Relaxed structures from a DFT study of CN adsorbed on Al/Rh-terminated RhAl(110)

They can include metastable forms and reference structures, such as a clean host or a free molecule. Learned potentials proposed many of the starting structures, and made any amorphous part.

A slab (Al32CNRh32), relaxed in rev-vdW-DF2 with the first 32 atoms held:
66
Lattice="10.3569 0 0 -3.4523 9.7646 0 0 0 22.5" pbc="T T F"
Rh 0.863 1.221 6
Al 3.452 1.221 6
Rh 6.042 1.221 6
Al 8.631 1.221 6
Al 0 3.662 6
Rh 2.589 3.662 6
Al 5.178 3.662 6
Rh 7.768 3.662 6
Rh -0.863 6.103 6
Al 1.726 6.103 6
Rh 4.315 6.103 6
Al 6.905 6.103 6
Al -1.726 8.544 6
Rh 0.863 8.544 6
Al 3.452 8.544 6
Rh 6.042 8.544 6
Al 0 0 8.114
Rh 2.589 0 8.114
Al 5.178 0 8.114
Rh 7.768 0 8.114
Rh -0.863 2.441 8.114
Al 1.726 2.441 8.114
Rh 4.315 2.441 8.114
Al 6.905 2.441 8.114
Al -1.726 4.882 8.114
Rh 0.863 4.882 8.114
Al 3.452 4.882 8.114
Rh 6.042 4.882 8.114
Rh -2.589 7.324 8.114
Al 0 7.324 8.114
Rh 2.589 7.324 8.114
Al 5.179 7.324 8.114
Rh 0.874 1.214 10.183
Rh 6.045 1.236 10.217
Al 8.641 1.216 10.239
Al -0.006 3.659 10.232
Rh 2.59 3.659 10.195
Rh 7.744 3.666 10.214
Rh -0.872 6.104 10.184
Al 1.719 6.107 10.241
Rh 4.33 6.106 10.19
Al 6.908 6.11 10.241
Al -1.727 8.545 10.246
Al 3.448 8.543 10.227
Rh 6.049 8.541 10.181
Rh 0.852 8.552 10.179
Al 3.456 1.226 10.264
Al 5.175 3.659 10.251
Rh -0.851 2.446 12.232
Rh 0.827 4.883 12.244
Rh 2.565 7.345 12.237
Rh 4.318 9.73 12.23
Rh 4.267 2.508 12.289
Rh 5.921 4.906 12.328
Rh 7.759 7.32 12.25
Rh -0.866 9.761 12.262
Al 5.171 0.005 12.404
Al 10.347 0.006 12.423
Al 1.714 2.443 12.446
Al 3.359 4.944 12.417
Al 8.595 4.865 12.418
Al -0.01 7.317 12.431
Al 7.005 2.329 12.535
Al 5.155 7.337 12.457
C 5.821 3.7 13.871
N 5.891 2.603 14.371

A slab (Al32CNRh32), relaxed in rev-vdW-DF2 with the first 32 atoms held:
66
Lattice="10.3569 0 0 -3.4523 9.7646 0 0 0 22.5" pbc="T T F"
Rh 0.863 1.221 6
Al 3.452 1.221 6
Rh 6.042 1.221 6
Al 8.631 1.221 6
Al 0 3.662 6
Rh 2.589 3.662 6
Al 5.178 3.662 6
Rh 7.768 3.662 6
Rh -0.863 6.103 6
Al 1.726 6.103 6
Rh 4.315 6.103 6
Al 6.905 6.103 6
Al -1.726 8.544 6
Rh 0.863 8.544 6
Al 3.452 8.544 6
Rh 6.042 8.544 6
Al 0 0 8.114
Rh 2.589 0 8.114
Al 5.178 0 8.114
Rh 7.768 0 8.114
Rh -0.863 2.441 8.114
Al 1.726 2.441 8.114
Rh 4.315 2.441 8.114
Al 6.905 2.441 8.114
Al -1.726 4.882 8.114
Rh 0.863 4.882 8.114
Al 3.452 4.882 8.114
Rh 6.042 4.882 8.114
Rh -2.589 7.324 8.114
Al 0 7.324 8.114
Rh 2.589 7.324 8.114
Al 5.179 7.324 8.114
Rh 0.861 1.235 10.19
Al 3.453 1.216 10.227
Rh 6.055 1.229 10.217
Rh 7.779 3.641 10.213
Al 0.006 3.668 10.241
Rh 2.584 3.668 10.181
Al 5.171 3.67 10.239
Rh -0.859 6.095 10.184
Al 1.727 6.103 10.246
Rh 4.306 6.111 10.183
Al 6.904 6.096 10.232
Al -1.72 8.538 10.241
Rh 0.874 8.536 10.178
Rh 6.039 8.544 10.195
Al 8.629 1.216 10.25
Al 3.457 8.549 10.264
Rh 4.283 2.433 12.23
Rh 6.042 4.895 12.232
Rh -2.576 7.29 12.244
Rh -0.835 9.749 12.237
Rh -0.801 2.336 12.327
Rh 0.863 4.874 12.25
Rh 2.587 7.321 12.262
Rh 4.394 9.742 12.289
Al 8.626 4.844 12.417
Al 3.461 4.876 12.424
Al -0.003 7.312 12.431
Al 5.184 7.313 12.446
Al -3.364 9.697 12.416
Al 1.733 9.76 12.403
Al 1.747 2.425 12.456
Al 6.766 2.499 12.536
C 8.453 1.842 13.872
N 7.393 1.547 14.372

A slab (Al32CNRh32), relaxed in rev-vdW-DF2 with the first 32 atoms held:
66
Lattice="10.3569 0 0 -3.4523 9.7646 0 0 0 22.5" pbc="T T F"
Rh 0.863 1.221 6
Al 3.452 1.221 6
Rh 6.042 1.221 6
Al 8.631 1.221 6
Al 0 3.662 6
Rh 2.589 3.662 6
Al 5.178 3.662 6
Rh 7.768 3.662 6
Rh -0.863 6.103 6
Al 1.726 6.103 6
Rh 4.315 6.103 6
Al 6.905 6.103 6
Al -1.726 8.544 6
Rh 0.863 8.544 6
Al 3.452 8.544 6
Rh 6.042 8.544 6
Al 0 0 8.114
Rh 2.589 0 8.114
Al 5.178 0 8.114
Rh 7.768 0 8.114
Rh -0.863 2.441 8.114
Al 1.726 2.441 8.114
Rh 4.315 2.441 8.114
Al 6.905 2.441 8.114
Al -1.726 4.882 8.114
Rh 0.863 4.882 8.114
Al 3.452 4.882 8.114
Rh 6.042 4.882 8.114
Rh -2.589 7.324 8.114
Al 0 7.324 8.114
Rh 2.589 7.324 8.114
Al 5.179 7.324 8.114
Rh 0.871 1.218 10.183
Al 3.454 1.22 10.244
Rh 6.037 1.22 10.186
Al 8.631 1.221 10.239
Al 0.002 3.661 10.245
Rh 2.595 3.655 10.183
Al 5.177 3.652 10.239
Rh 7.768 3.668 10.205
Rh -0.868 6.101 10.205
Al 1.726 6.103 10.239
Rh 4.318 6.105 10.198
Al 6.902 6.105 10.212
Al -1.718 8.548 10.239
Rh 0.862 8.548 10.186
Al 3.453 8.544 10.25
Rh 6.04 8.541 10.198
Rh -0.856 2.435 12.245
Rh 0.871 4.878 12.245
Rh 6.052 4.914 12.229
Rh 7.742 7.303 12.229
Rh 2.591 0 12.252
Rh 7.769 0.004 12.251
Rh 4.316 2.44 12.252
Rh 2.587 7.321 12.251
Al 10.347 0.007 12.415
Al 1.722 2.444 12.425
Al 6.92 2.442 12.422
Al 3.442 4.89 12.415
Al 0.004 7.309 12.422
Al 1.735 9.759 12.425
Al -1.64 4.822 12.608
Al 5.107 7.374 12.614
C 7.362 5.78 13.852
N 6.366 6.483 14.03

A slab (Al32CNRh32), relaxed in rev-vdW-DF2 with the first 32 atoms held:
66
Lattice="10.3569 0 0 -3.4523 9.7646 0 0 0 22.5" pbc="T T F"
Rh 0.863 1.221 6
Al 3.452 1.221 6
Rh 6.042 1.221 6
Al 8.631 1.221 6
Al 0 3.662 6
Rh 2.589 3.662 6
Al 5.178 3.662 6
Rh 7.768 3.662 6
Rh -0.863 6.103 6
Al 1.726 6.103 6
Rh 4.315 6.103 6
Al 6.905 6.103 6
Al -1.726 8.544 6
Rh 0.863 8.544 6
Al 3.452 8.544 6
Rh 6.042 8.544 6
Al 0 0 8.114
Rh 2.589 0 8.114
Al 5.178 0 8.114
Rh 7.768 0 8.114
Rh -0.863 2.441 8.114
Al 1.726 2.441 8.114
Rh 4.315 2.441 8.114
Al 6.905 2.441 8.114
Al -1.726 4.882 8.114
Rh 0.863 4.882 8.114
Al 3.452 4.882 8.114
Rh 6.042 4.882 8.114
Rh -2.589 7.324 8.114
Al 0 7.324 8.114
Rh 2.589 7.324 8.114
Al 5.179 7.324 8.114
Rh 0.874 1.212 10.178
Rh 6.039 1.22 10.195
Al 8.637 1.215 10.241
Al 0.001 3.657 10.228
Rh 2.602 3.67 10.217
Rh 7.766 3.676 10.19
Rh -0.868 6.109 10.181
Al 1.718 6.11 10.239
Rh 4.327 6.082 10.213
Al 6.91 6.109 10.241
Al -1.725 8.544 10.246
Al 3.451 8.537 10.232
Rh 6.045 8.536 10.184
Rh 0.853 8.552 10.183
Al 3.457 1.225 10.264
Al 5.177 3.657 10.251
Rh -0.835 2.425 12.237
Rh 0.831 4.874 12.23
Rh 2.59 7.336 12.232
Rh 4.328 9.731 12.244
Rh 4.394 2.418 12.288
Rh 6.103 4.776 12.328
Rh 7.767 7.314 12.25
Rh -0.866 9.761 12.262
Al 1.733 2.436 12.403
Al 6.993 2.373 12.416
Al 0.009 7.316 12.424
Al 5.173 7.284 12.418
Al 1.732 9.753 12.446
Al 6.901 9.753 12.431
Al -1.706 4.865 12.456
Al 3.315 4.939 12.536
C 5 4.277 13.872
N 3.942 3.978 14.372

A slab (Al32CNRh32), relaxed in rev-vdW-DF2 with the first 32 atoms held:
66
Lattice="10.3569 0 0 -3.4523 9.7646 0 0 0 22.5" pbc="T T F"
Rh 0.863 1.221 6
Al 3.452 1.221 6
Rh 6.042 1.221 6
Al 8.631 1.221 6
Al 0 3.662 6
Rh 2.589 3.662 6
Al 5.178 3.662 6
Rh 7.768 3.662 6
Rh -0.863 6.103 6
Al 1.726 6.103 6
Rh 4.315 6.103 6
Al 6.905 6.103 6
Al -1.726 8.544 6
Rh 0.863 8.544 6
Al 3.452 8.544 6
Rh 6.042 8.544 6
Al 0 0 8.114
Rh 2.589 0 8.114
Al 5.178 0 8.114
Rh 7.768 0 8.114
Rh -0.863 2.441 8.114
Al 1.726 2.441 8.114
Rh 4.315 2.441 8.114
Al 6.905 2.441 8.114
Al -1.726 4.882 8.114
Rh 0.863 4.882 8.114
Al 3.452 4.882 8.114
Rh 6.042 4.882 8.114
Rh -2.589 7.324 8.114
Al 0 7.324 8.114
Rh 2.589 7.324 8.114
Al 5.179 7.324 8.114
Rh 0.864 1.218 10.195
Rh 6.018 1.225 10.213
Al 8.625 1.217 10.232
Al -0.008 3.666 10.241
Rh 2.603 3.665 10.19
Al 5.182 3.669 10.241
Rh 7.759 3.663 10.184
Rh -0.874 6.11 10.178
Al 1.722 6.103 10.227
Rh 4.322 6.1 10.181
Al 6.904 6.104 10.246
Al 3.462 8.539 10.239
Rh 6.053 8.538 10.183
Rh 0.867 8.559 10.217
Al 3.449 1.218 10.25
Al -1.723 8.55 10.264
Rh 7.78 0.005 12.232
Rh 9.458 2.442 12.244
Rh 0.839 4.903 12.237
Rh 2.592 7.29 12.23
Rh 2.542 0.068 12.289
Rh 4.195 2.464 12.327
Rh 6.034 4.878 12.25
Rh 7.765 7.319 12.262
Al 10.345 0.002 12.446
Al 6.869 2.423 12.418
Al 1.633 2.502 12.417
Al 8.621 4.875 12.431
Al -0.007 7.329 12.403
Al 5.169 7.329 12.424
Al 3.429 4.896 12.456
Al 1.827 9.654 12.536
C 4.096 1.259 13.872
N 4.168 0.162 14.374
